Relaxed crystal structures

BaLaS2Cl (Pnma), relaxed in r2SCAN+rVV10:
{"group": "Pnma", "cell": {"a": 7.54, "b": 4.415, "c": 16.628}, "sites": [["Ba", "4c", 0.1461, 0.25, 0.1947], ["La", "4c", 0.7666, 0.25, 0.5371], ["S", "4c", 0.0261, 0.25, 0.397], ["S", "4c", 0.3748, 0.25, 0.5602], ["Cl", "4c", 0.6543, 0.25, 0.7156]]}

Ac2S3 (Pnma), relaxed in r2SCAN+rVV10:
{"group": "Pnma", "cell": {"a": 7.81, "b": 4.309, "c": 16.382}, "sites": [["Ac", "4c", 0.1482, 0.25, 0.2034], ["Ac", "4c", 0.7652, 0.25, 0.545], ["S", "4c", 0.0098, 0.25, 0.3894], ["S", "4c", 0.3702, 0.25, 0.5659], ["S", "4c", 0.6437, 0.25, 0.7196]]}

LaAcS3 (Pnma), relaxed in r2SCAN+rVV10:
{"group": "Pnma", "cell": {"a": 7.695, "b": 4.25, "c": 16.084}, "sites": [["Ac", "4c", 0.1464, 0.25, 0.2011], ["La", "4c", 0.7668, 0.25, 0.5446], ["S", "4c", 0.0125, 0.25, 0.3927], ["S", "4c", 0.3703, 0.25, 0.5617], ["S", "4c", 0.6464, 0.25, 0.7171]]}

BaScS2Cl (Pnma), relaxed in r2SCAN+rVV10:
{"group": "Pnma", "cell": {"a": 8.943, "b": 3.91, "c": 13.868}, "sites": [["Ba", "4c", 0.0661, 0.25, 0.1642], ["Sc", "4c", 0.3488, 0.25, 0.9531], ["Cl", "4c", 0.2147, 0.25, 0.7851], ["S", "4c", 0.3254, 0.25, 0.5053], ["S", "4c", 0.4853, 0.25, 0.1101]]}

LaLuS3 (Pnma), relaxed in r2SCAN+rVV10:
{"group": "Pnma", "cell": {"a": 8.064, "b": 3.947, "c": 14.405}, "sites": [["La", "4c", 0.1293, 0.25, 0.1952], ["Lu", "4c", 0.3101, 0.25, 0.9554], ["S", "4c", 0.1586, 0.25, 0.792], ["S", "4c", 0.3433, 0.25, 0.5463], ["S", "4c", 0.5011, 0.25, 0.1106]]}

Ac2S3 (Pnma), relaxed in r2SCAN+rVV10:
{"group": "Pnma", "cell": {"a": 11.559, "b": 4.273, "c": 11.204}, "sites": [["Ac", "4c", 0.993, 0.25, 0.3131], ["Ac", "4c", 0.3086, 0.25, 0.5075], ["S", "4c", 0.0472, 0.25, 0.8745], ["S", "4c", 0.8801, 0.25, 0.5552], ["S", "4c", 0.2298, 0.25, 0.2017]]}

Ac2S3 (P-3m1), relaxed in r2SCAN+rVV10:
{"group": "P-3m1", "cell": {"a": 4.826, "c": 7.209}, "sites": [["Ac", "2d", "1/3", "2/3", 0.2374], ["S", "2d", "1/3", "2/3", 0.6516], ["S", "1a", 0, 0, 0]]}
